Relaxed surfaces of Sn5Te7 (C2/m)

Miller indices refer to the conventional cell with roughly a = 14.3 Å, b = 4.3 Å, c = 13.4 Å, beta = 103.8°. A slab's termination, or an adsorbate's site, needn't be the most stable one. Unless it was free, the lattice is the bulk crystal's, which may come from another functional.

A (31-1) slab (20 Sn and 28 Te atoms), relaxed in r2SCAN+rVV10 with the first 17 atoms held:
48
Lattice="9.5398 0 0 4.3547 12.9297 0 0 0 26.6517" pbc="T T F"
Sn 4.036 7.25 11.081
Te 10.961 12.392 11.172
Te 10.854 8.378 11.41
Sn 7.979 10.678 11.498
Te 5.038 10.202 11.759
Te 5.936 2.993 13.195
Sn 2.995 2.517 13.456
Te 9.66 4.817 13.545
Te 9.553 0.803 13.783
Sn 6.938 5.945 13.874
Sn 6.619 0.265 14.056
Te 4.027 6.73 14.056
Sn 10.656 7.515 14.239
Te 8.041 12.657 14.33
Te 7.934 8.643 14.568
Sn 5.059 10.943 14.656
Te 11.658 10.467 14.918
Te 5.317 4.287 6.894
Sn 8.732 1.79 7.172
Te 6.119 0.489 7.352
Te 9.898 6.099 7.505
Sn 3.079 5.584 7.881
Sn 6.764 6.625 7.867
Te 4.515 12.029 7.874
Sn 7.39 12.856 7.864
Te 4.262 8.155 8.207
Te 8.106 10.129 8.533
Sn 11 10.825 8.593
Te 8.858 2.725 9.956
Sn 5.9 2.219 10.127
Te 2.944 4.529 10.51
Sn 9.789 5.718 10.615
Te 2.969 0.603 10.741
Sn 4.377 12.844 10.651
Te 6.908 6.361 10.775
Sn 9.341 1.53 16.55
Te 3.248 3.297 16.598
Te 6.9 5.095 16.721
Sn 4.2 6.316 16.901
Te 6.65 1.013 17.126
Sn 3.601 0.099 17.206
Te 10.228 4.128 17.267
Sn 7.935 7.889 17.302
Te 10.913 7.258 17.504
Sn 11.656 11.023 17.764
Te 5.275 12.294 17.852
Te 5.306 8.644 18.104
Te 8.833 10.545 18.377

A (40-1) slab (15 Sn and 21 Te atoms), relaxed in r2SCAN+rVV10 with the first 14 atoms held:
36
Lattice="4.3096 0 0 2.1548 25.7828 0 0 0 24.5532" pbc="T T F"
Sn 4.31 18.461 10.401
Sn 4.31 12.775 10.646
Sn 4.31 7.089 10.89
Sn 2.155 23.354 11.134
Te 4.31 15.533 11.667
Te 4.31 0.392 12.168
Te 4.31 4.414 12.157
Te 2.155 19.162 12.399
Te 2.155 8.128 12.641
Te 2.155 12.15 12.629
Te 4.31 22.792 13.13
Sn 2.155 14.97 13.663
Sn 2.155 5.453 13.907
Sn 4.31 25.55 14.152
Sn 2.155 20.081 7.307
Sn 4.31 0.295 7.539
Te 4.31 3.195 7.69
Sn 2.155 10.484 7.693
Te 2.155 17.451 8.63
Te 2.155 13.285 8.704
Te 2.155 6.328 9.016
Te 4.31 21.119 9.017
Te 4.31 25.673 9.448
Te 4.31 9.828 9.546
Sn 2.155 3.396 9.708
Sn 4.31 19.9 14.379
Te 4.31 11.788 14.636
Sn 4.31 8.736 14.886
Te 2.155 2.624 15.071
Te 4.31 17.203 15.724
Te 4.31 6.032 15.946
Te 2.155 20.847 16.182
Te 2.155 25.066 16.188
Te 2.155 9.904 16.49
Sn 4.31 2.108 17.005
Sn 2.155 18.199 17.46

A (513) slab (30 Sn and 42 Te atoms), relaxed in r2SCAN+rVV10 with the first 26 atoms held:
72
Lattice="12.8569 0 0 -3.7029 16.0888 0 0 0 25.3664" pbc="T T F"
Te 0.713 1.262 10.693
Te 0.956 7.518 10.906
Sn 3.32 14.887 11.09
Sn 3.611 1.408 11.431
Sn -1.786 8.553 11.354
Te 8.188 9.453 11.431
Sn 5.306 10.353 11.508
Sn 0.2 4.018 11.772
Te 2.564 11.388 11.955
Te 6.51 1.555 12.168
Te 9.661 13.388 12.267
Te 3.104 4.109 12.478
Te 6.255 15.942 12.577
Te 10.201 6.109 12.79
Sn -0.291 13.479 12.973
Sn 7.459 7.144 13.237
Sn 0 0 13.314
Te 4.577 8.044 13.314
Sn 1.695 8.945 13.391
Sn 9.445 2.61 13.655
Te -1.047 9.98 13.838
Te 2.899 0.147 14.051
Te 6.05 11.98 14.15
Te -0.507 2.701 14.361
Te 2.644 14.534 14.46
Te 6.59 4.701 14.673
Te 7.624 10.7 6.759
Te 2.672 12.362 7.445
Sn 1.367 2.118 7.919
Sn 10.733 4.599 7.936
Sn 5.208 11.335 7.917
Sn -0.458 13.384 7.903
Te -3.108 14.389 7.916
Te 0.683 4.844 8.514
Te 4.176 15.916 8.486
Te 4.124 2.639 8.725
Te 10.354 7.37 8.699
Te 4.341 8.831 8.974
Sn 7.474 7.865 9.068
Sn 8.888 11.941 9.096
Te -1.093 10.916 9.239
Sn 1.785 10.242 9.429
Sn 7.304 2.599 9.527
Sn 10.562 0.167 9.627
Sn 3.851 5.378 9.987
Te 6.239 12.866 10.074
Te 10.123 3.064 10.349
Te 0.437 14.756 10.39
Te 6.747 5.511 10.711
Sn 8.957 12.271 14.892
Sn 3.897 5.767 15.334
Sn 10.862 7.21 15.393
Sn 5.522 14.67 15.384
Sn 5.946 1.214 15.554
Te 0.892 6.671 15.606
Te 8.257 8.831 15.721
Sn 5.349 9.812 16.018
Te 8.387 14.939 15.967
Te 2.497 10.339 16.198
Te 8.812 1.322 16.263
Te -1.092 13.02 16.499
Te -0.657 10.322 16.632
Sn 0.23 4.155 16.82
Sn 7.459 6.321 16.823
Sn 2.438 0.464 17.036
Te 2.99 3.332 17.045
Sn 1.93 13.276 16.956
Te 9.939 5.181 17.367
Te 5.009 7.059 17.846
Te 4.839 13.677 18.041
Te 1.378 16.075 18.087
Te 6.392 11.473 18.192

A (110) slab (30 Sn and 42 Te atoms), relaxed in r2SCAN+rVV10 with the first 28 atoms held:
72
Lattice="13.2472 0 0 3.2619 14.3111 0 0 0 26.6088" pbc="T T F"
Sn 11.963 5.584 11.001
Sn 13.594 12.739 11.001
Te 5.584 4.797 11.25
Te 7.215 11.952 11.25
Sn 7.828 2.958 11.83
Sn 9.459 10.113 11.83
Te 2.93 1.541 12.278
Te 4.561 8.697 12.278
Te 10.317 1.054 12.431
Sn 13.247 1.298 12.355
Te 11.948 8.21 12.431
Sn 14.878 8.453 12.355
Sn 7.05 6.794 12.879
Sn 8.681 13.949 12.879
Te 9.294 4.954 13.46
Te 10.925 12.11 13.46
Sn 2.916 4.167 13.708
Sn 4.547 11.323 13.708
Te 13.169 3.928 13.784
Te 14.8 11.084 13.784
Te 6.624 1.947 14.409
Te 8.255 9.102 14.409
Te 1.709 7.121 15.035
Te 3.34 14.276 15.035
Sn 11.963 6.882 15.111
Sn 13.594 14.037 15.111
Te 5.584 6.095 15.359
Te 7.215 13.25 15.359
Te 6.075 4.094 6.814
Sn 7.811 1.816 7.569
Te 4.032 7.372 7.659
Te 5.731 14.238 7.698
Sn 10.022 8.64 7.792
Te 12.166 6.545 8.029
Te 13.875 13.717 8.108
Sn 13.173 0.096 8.722
Sn 14.766 7.342 8.707
Sn 8.509 12.641 8.743
Sn 7.188 5.315 8.974
Te 9.418 3.604 9.226
Te 10.951 10.894 9.326
Sn 3.219 2.301 9.394
Sn 4.514 9.706 9.438
Te 13.299 2.699 9.716
Te 14.794 9.929 9.692
Te 6.237 0.818 9.918
Te 8.121 7.85 9.913
Te 1.704 5.745 11.01
Te 3.351 12.869 11.098
Sn 7.815 4.212 15.858
Sn 9.477 11.352 15.976
Te 2.733 2.868 16.402
Sn 12.976 2.663 16.61
Te 11.971 9.486 16.59
Sn 14.869 9.8 16.58
Te 10.133 2.236 16.712
Sn 7.256 7.895 16.833
Te 4.559 10.279 16.764
Sn 5.128 0.145 17.588
Sn 3.87 13.161 17.734
Sn 2.359 5.948 17.766
Te 9.084 5.996 17.758
Te 5.079 2.906 17.918
Te 10.81 13.21 17.852
Te 12.835 5.276 18.059
Te 14.4 12.394 18.19
Te 7.07 10.549 18.339
Sn 12.085 7.969 19.104
Sn 10.509 0.762 19.233
Te 14.934 8.468 19.249
Te 13.378 1.315 19.255
Te 6.537 13.186 19.361

A (51-5) slab (30 Sn and 42 Te atoms), relaxed in r2SCAN+rVV10 with the first 29 atoms held:
72
Lattice="12.8569 0 0 5.9759 15.8187 0 0 0 25.6873" pbc="T T F"
Te 10.634 10.913 10.739
Te 8.369 4.71 10.886
Sn 11.268 5.457 10.971
Te 14.256 13.367 10.971
Te 14.167 6.204 11.056
Te 11.901 0.002 11.203
Te 2.53 2.272 11.309
Sn 5.434 2.973 11.437
Sn 17.138 13.019 11.805
Sn 7.762 15.079 12.052
Sn 13.49 9.306 12.42
Te 16.395 10.007 12.548
Te 7.023 12.277 12.654
Te 4.758 6.075 12.801
Sn 7.656 6.822 12.886
Te 10.644 14.731 12.886
Te 10.555 7.569 12.971
Te 8.29 1.366 13.118
Te 11.775 3.637 13.224
Sn 1.822 4.337 13.353
Sn 13.527 14.383 13.72
Sn 11.032 0.624 13.968
Sn 9.879 10.671 14.335
Te 12.783 11.371 14.464
Te 16.268 13.642 14.57
Te 14.003 7.439 14.716
Te 1.057 0.277 14.802
Sn 4.045 8.186 14.802
Te 6.944 8.933 14.887
Te 8.15 3.494 6.698
Te 10.053 8.855 6.902
Sn 5.463 2.572 7.302
Te 12.121 13.052 7.277
Te 15.696 15.429 7.343
Te 10.993 6.407 8.061
Sn 11.827 10.433 8.236
Sn 7.958 6.103 8.335
Sn 14.888 12.596 8.303
Sn 18.345 14.902 8.34
Te 14.427 9.662 8.547
Te 4.941 12.096 8.738
Sn 9.153 2.022 8.918
Te 11.867 3.325 8.916
Te 4.916 4.838 9.109
Sn 1.952 4.114 9.158
Te 8.703 14.498 9.266
Te 6.439 0.902 9.504
Sn 7.789 11.527 9.934
Sn 11.351 13.749 10.17
Sn 4.37 7.953 10.539
Te 7.286 8.558 10.523
Te 4.736 2.5 14.991
Te 8.138 5.015 15.105
Sn 11.034 5.86 15.294
Sn 6.446 12.917 15.83
Sn 9.868 15.437 15.756
Sn 7.478 1.957 15.88
Te 9.234 12.643 16.543
Te 12.619 14.919 16.524
Te 10.352 8.829 16.643
Sn 13.152 9.477 16.635
Te 14.09 4.234 17.044
Te 4.461 6.508 17.134
Sn 7.358 7.074 17.099
Sn 0.767 1.56 17.304
Te 16.283 10.176 17.39
Sn 15.453 12.982 17.362
Sn 4.004 3.6 17.583
Te 11.051 0.718 17.888
Te 6.124 10.754 17.857
Te 18.06 13.866 18.371
Te 3.002 0.458 18.468

A (111) slab (15 Sn and 21 Te atoms), relaxed in r2SCAN+rVV10 with the first 15 atoms held:
36
Lattice="7.3391 0 0 -1.6786 13.8291 0 0 0 25.4628" pbc="T T F"
Te 2.974 9.044 10.646
Sn 0 0 10.978
Te -0.839 6.915 10.978
Te 2.686 4.785 11.31
Te 6.451 2.699 11.738
Te 3.113 12.774 12.146
Sn 3.981 7.091 12.636
Sn 3.893 1.703 12.926
Sn 0.502 10.629 12.869
Sn 0.414 5.241 13.158
Te -0.397 13.388 13.648
Te 5.284 9.634 14.057
Te 1.709 7.548 14.485
Te 5.234 5.418 14.816
Sn 4.395 12.333 14.816
Te 3.659 6.374 7.225
Sn 1.335 1.756 7.276
Te 0.216 4.415 7.554
Te -0.086 9.188 7.855
Te 6.15 0.621 8.233
Sn 4.964 8.064 8.897
Sn 5.235 3.344 9.108
Sn 1.519 6.516 9.165
Sn 1.988 12.454 9.38
Te 2.569 1.286 9.892
Te -0.715 11.246 10.068
Te 1.428 3.333 15.228
Te 5.04 1.122 15.612
Te 1.84 10.94 16.04
Sn 2.732 5.692 16.484
Sn 0.623 13.606 16.478
Sn -0.722 9.808 16.561
Sn 6.432 3.803 16.875
Te 5.371 12.048 17.592
Te 5.688 7.856 18.323
Te 0.402 6.085 18.508

A (011) slab (30 Sn and 42 Te atoms), relaxed in r2SCAN+rVV10 with the first 26 atoms held:
72
Lattice="14.0312 0 0 -3.0796 13.5859 0 0 0 26.4046" pbc="T T F"
Te 8.803 8.56 11.09
Sn 4.073 2.176 11.227
Te 13.102 2.646 11.384
Te 4.865 10.256 11.658
Sn -0.137 10.727 11.815
Te 9.164 4.342 11.952
Sn 0.433 5.382 12.299
Te 8.949 12.372 12.365
Te 5.476 6.109 12.543
Sn 3.936 12.902 12.543
Te -1.077 13.433 12.72
Sn 10.518 6.837 12.786
Te 1.787 7.877 13.134
Sn 11.089 1.492 13.271
Te 6.086 1.963 13.428
Te -2.15 9.573 13.701
Sn 6.879 10.043 13.859
Te 2.148 3.658 13.995
Sn 7.449 4.698 14.343
Te 1.933 11.689 14.409
Te 12.491 5.426 14.586
Sn 10.952 12.219 14.586
Sn 3.503 6.153 14.83
Te 5.939 12.749 14.764
Te 8.803 7.193 15.178
Sn 4.073 0.809 15.314
Te -0.786 4.073 7.046
Sn 3.701 3.829 7.679
Te 3.995 10.793 7.681
Sn 0.207 12.593 7.92
Sn 0.272 6.579 8.033
Te 10.871 0.925 8.219
Te 9.469 5.313 8.203
Sn 7.036 0.279 8.39
Te 2.045 1.545 8.537
Te 5.685 7.507 8.53
Sn 10.446 8.11 8.697
Te 2.007 9.454 9.049
Sn 11.548 3.487 9.109
Te 6.052 3.329 9.3
Sn 6.5 10.301 9.252
Te -1.805 11.022 9.291
Te 2.236 5.26 9.826
Sn 7.422 5.962 10.244
Te 9.191 0.209 10.326
Te 1.916 13.081 10.324
Te -1.37 7.223 10.37
Sn -3.017 13.486 10.486
Sn 3.64 7.705 10.783
Te 13.015 1.209 15.502
Te 4.855 9.022 15.78
Te 8.817 2.512 15.975
Sn 0.207 9.548 16.194
Sn 0.5 3.892 16.348
Te 9.042 10.615 16.496
Sn 11.052 6.647 16.745
Te -1.132 12.167 16.794
Te 5.594 5.072 16.882
Sn 3.714 11.61 16.875
Te 1.738 6.524 17.155
Sn 7.55 13.033 17.248
Te 10.982 2.972 17.713
Te 5.579 0.567 17.834
Sn 6.821 8.97 17.913
Te 2.174 2.384 18.086
Sn 7.109 3.001 18.266
Te -1.556 8.424 18.353
Te 1.857 10.233 18.493
Sn 11.032 10.972 18.64
Sn 3.408 4.843 18.861
Te 10.008 5.229 18.923
Te 5.729 11.429 19.003

A (011) slab (45 Sn and 63 Te atoms), relaxed in r2SCAN+rVV10 with the first 24 atoms held:
108
Lattice="14.0312 0 0 -3.0796 13.5859 0 0 0 32.5352" pbc="T T F"
Sn 7.449 4.698 14.343
Te 1.933 11.689 14.409
Te 12.491 5.426 14.586
Sn 10.952 12.219 14.586
Sn 3.503 6.153 14.83
Te 5.939 12.749 14.764
Te 8.803 7.193 15.178
Sn 4.073 0.809 15.314
Te 13.102 1.279 15.471
Te 4.865 8.889 15.745
Sn -0.137 9.36 15.902
Te 9.164 2.975 16.039
Sn 0.433 4.015 16.387
Te 8.949 11.005 16.453
Te 5.476 4.742 16.63
Sn 3.936 11.535 16.63
Te -1.077 12.065 16.807
Sn 10.518 5.47 16.873
Te 1.787 6.51 17.221
Sn 11.089 0.125 17.358
Te 6.086 0.596 17.515
Te 11.881 8.206 17.788
Sn 6.879 8.676 17.946
Te 2.148 2.291 18.082
Te -0.841 4.173 6.903
Sn 3.725 3.875 7.629
Te 3.983 10.688 7.68
Sn 0.113 12.555 7.92
Sn 0.448 6.553 8.01
Te 10.94 0.682 8.287
Te 9.456 5.114 8.278
Sn 7.008 0.145 8.364
Te 2.012 1.58 8.412
Te 5.73 7.372 8.554
Sn 10.596 7.915 8.659
Sn 11.571 3.325 8.905
Te 2.003 9.417 9.122
Te 6.005 3.222 9.291
Sn 6.508 10.194 9.255
Te -1.985 11.099 9.337
Te 2.254 5.149 9.859
Sn 7.408 5.745 10.329
Te -1.16 7.266 10.348
Te 1.854 13.035 10.28
Te 9.124 0.13 10.365
Sn 13.984 0.101 10.459
Sn 3.688 7.617 10.734
Te 8.872 8.371 10.954
Sn 3.857 2.121 11.069
Te 12.855 2.956 11.373
Te 4.888 10.169 11.649
Sn -0.222 10.802 11.724
Te 9.185 4.176 12.123
Te 9.01 12.282 12.326
Sn 0.405 5.448 12.405
Te 5.55 6.218 12.617
Sn 3.88 13.058 12.66
Te -1.149 13.533 12.689
Sn 10.512 6.783 12.821
Te 1.868 7.931 13.135
Sn 11.02 1.304 13.271
Te 5.902 2.103 13.395
Te -2.168 9.582 13.674
Sn 6.903 10.026 13.819
Te 2.141 3.666 13.974
Sn 7.467 3.335 18.401
Te 1.945 10.241 18.481
Sn 10.896 10.858 18.632
Te 12.567 4.186 18.75
Te 5.967 11.378 18.821
Sn 3.508 4.859 18.912
Te 8.788 5.846 19.26
Sn 1.016 12.899 19.435
Te 9.995 13.473 19.741
Te 4.953 7.435 19.891
Te 9.248 1.595 20.034
Sn -0.199 7.916 19.966
Sn 0.373 2.588 20.394
Te 8.89 9.704 20.574
Sn 4.066 10.115 20.619
Te 5.286 3.108 20.803
Sn 10.512 4.143 20.958
Te -1.055 10.56 21.004
Te 1.679 5.175 21.332
Sn 7.792 12.385 21.627
Te 2.979 12.596 21.658
Te 11.835 6.934 21.925
Te 1.708 0.372 22.161
Sn 7.541 1.742 22.321
Sn 7.282 7.458 22.296
Te 2.017 8.52 22.621
Sn 3.926 4.5 22.853
Te 5.891 10.03 22.941
Te 12.549 2.928 23.004
Sn 10.666 9.543 23.004
Te 8.635 4.35 23.25
Sn 0.572 10.936 23.418
Te 3.795 0.714 24.003
Sn -0.197 6.891 24.038
Te 9.398 12.009 24.06
Te 9.091 0.301 24.21
Sn -0.005 0.87 24.442
Te 5.429 6.283 24.392
Te 8.922 8.024 24.629
Sn 3.987 8.813 24.767
Sn 10.372 2.76 24.974
Te 2.982 3.1 25.071
Te -1.32 9.377 25.109

A (11-4) slab (40 Sn and 56 Te atoms), relaxed in r2SCAN+rVV10 with the first 30 atoms held:
96
Lattice="14.6782 0 0 -0.6662 20.2132 0 0 0 24.8956" pbc="T T F"
Te 3.166 11.129 10.833
Te 10.505 11.129 10.833
Sn 1.012 15.871 11.135
Sn 8.351 15.871 11.135
Te 6.864 0.401 11.437
Te 14.203 0.401 11.437
Te 1.834 3.824 11.948
Te 9.173 3.824 11.948
Sn 6.901 5.722 12.095
Sn 14.24 5.722 12.095
Sn 4.458 13.488 12.14
Sn 11.797 13.488 12.14
Te 4.382 7.352 12.448
Te 11.721 7.352 12.448
Te 2.294 18.268 12.392
Te 9.633 18.268 12.392
Te 5.804 16.649 12.504
Te 13.143 16.649 12.504
Sn 4.307 1.216 12.755
Sn 11.646 1.216 12.755
Sn 1.864 8.982 12.8
Sn 9.203 8.982 12.8
Te 6.93 10.88 12.947
Te 14.269 10.88 12.947
Te 1.901 14.303 13.459
Te 9.24 14.303 13.459
Sn -0.253 19.046 13.761
Sn 7.086 19.046 13.761
Te 5.599 3.575 14.063
Te 12.938 3.575 14.063
Te 13.859 1.251 7.133
Te 9.649 4.269 7.507
Sn 4.199 2.648 7.622
Te 1.885 4.46 7.653
Te 1.764 9.349 7.764
Sn 6.047 14.909 7.829
Sn 13.41 15.051 7.761
Te 13.682 11.048 7.964
Te 11.723 7.761 8.057
Te 4.157 7.915 8.085
Sn 11.596 2.352 8.175
Sn 2.65 12.44 8.333
Sn 9.814 12.606 8.417
Te 7.436 17.3 8.707
Te 0.06 17.431 8.672
Te 10.06 0.388 9.284
Te 2.897 0.707 9.268
Sn 0.665 2.448 9.361
Sn 8.109 2.538 9.575
Te 0.086 13.199 9.629
Te 3.707 15.043 9.625
Te 11.042 15.024 9.586
Te 5.528 4.244 9.736
Sn 10.549 5.871 9.849
Te 7.312 13.214 9.808
Sn 3.071 5.759 9.966
Sn 12.752 9.387 10.074
Sn 4.941 18.166 10.136
Sn 12.301 18.274 10.118
Te 12.771 3.88 10.236
Te 8.207 7.646 10.232
Te 0.737 7.731 10.3
Sn 5.46 9.307 10.375
Sn 10.644 5.397 14.521
Te 0.689 6.973 14.596
Te 7.896 7.058 14.664
Te 3.333 10.824 14.659
Sn 3.352 5.317 14.822
Sn 3.136 16.644 14.778
Sn 10.497 16.751 14.76
Sn 13.033 8.945 14.929
Sn 5.555 8.833 15.047
Te 8.792 1.49 15.088
Te 10.575 10.46 15.159
Te 1.339 1.505 15.267
Sn 7.995 12.166 15.32
Te 4.396 19.894 15.309
Te 11.731 19.874 15.27
Sn 0.76 12.256 15.535
Te 13.206 13.997 15.628
Te 6.044 14.316 15.611
Te 0.699 17.487 16.223
Te 8.001 17.617 16.188
Sn 6.289 2.098 16.479
Sn 13.454 2.264 16.562
Sn 4.508 12.352 16.721
Te 11.946 6.789 16.81
Te 4.381 6.943 16.839
Te 2.422 3.656 16.932
Te 14.339 5.355 17.132
Sn 2.027 19.867 17.135
Sn 9.391 20.009 17.066
Te 14.219 10.244 17.242
Sn 11.904 12.056 17.274
Te 6.454 10.435 17.389
Te 2.245 13.453 17.763

A (20-3) slab (30 Sn and 42 Te atoms), relaxed in r2SCAN+rVV10 with the first 26 atoms held:
72
Lattice="8.6193 0 0 2.1548 22.1094 0 0 0 26.5451" pbc="T T F"
Te 2.155 18.911 11.228
Te 6.464 18.911 11.228
Te 4.31 15.121 11.653
Te 8.619 15.121 11.653
Te 2.155 11.578 11.993
Te 6.464 11.578 11.993
Te 2.155 6.959 12.56
Te 6.464 6.959 12.56
Sn 4.31 9.653 12.764
Sn 8.619 9.653 12.764
Sn 4.31 17.755 13.002
Sn 8.619 17.755 13.002
Sn 4.31 5.006 13.273
Sn 8.619 5.006 13.273
Sn 2.155 14.366 13.544
Sn 6.464 14.366 13.544
Sn 4.31 0.359 13.782
Sn 8.619 0.359 13.782
Te 2.155 3.052 13.986
Te 6.464 3.052 13.986
Te 4.31 20.543 14.552
Te 8.619 20.543 14.552
Te 2.155 17 14.892
Te 6.464 17 14.892
Te 4.31 13.21 15.317
Te 8.619 13.21 15.317
Te 2.155 20.426 7.403
Te 6.465 20.375 7.438
Te 8.621 2.923 7.737
Te 4.303 16.618 7.725
Te 8.631 16.623 7.726
Te 4.318 12.773 8.217
Te 8.62 12.787 8.212
Sn 4.308 1.032 8.755
Sn 8.619 0.55 9.138
Sn 2.146 15.056 9.135
Sn 6.466 15.061 9.129
Sn 4.345 19.176 9.068
Sn 8.585 19.181 9.07
Sn 2.153 10.931 9.229
Sn 6.469 10.927 9.229
Sn 2.179 6.034 9.796
Sn 6.434 6.033 9.797
Te 4.309 8.868 9.836
Te 8.622 8.864 9.847
Te 8.619 4.017 10.406
Te 4.307 4.06 10.533
Te 2.271 0.252 10.71
Te 6.346 0.254 10.709
Te 2.038 9.759 15.835
Te 6.583 9.757 15.836
Te 8.622 5.952 16.012
Te 4.31 5.994 16.139
Te 4.307 1.147 16.698
Te 8.62 1.143 16.709
Sn 2.13 3.978 16.749
Sn 6.495 3.978 16.748
Sn 4.312 21.189 17.316
Sn 8.615 21.193 17.316
Sn 4.31 9.461 17.407
Sn 4.318 17.065 17.41
Sn 8.618 17.06 17.416
Sn 2.119 12.944 17.477
Sn 6.499 12.939 17.475
Sn 8.621 8.979 17.79
Te 2.147 19.348 18.328
Te 6.464 19.334 18.333
Te 4.308 7.089 18.808
Te 2.162 15.503 18.82
Te 6.453 15.498 18.819
Te 4.31 11.695 19.142
Te 8.619 11.746 19.108
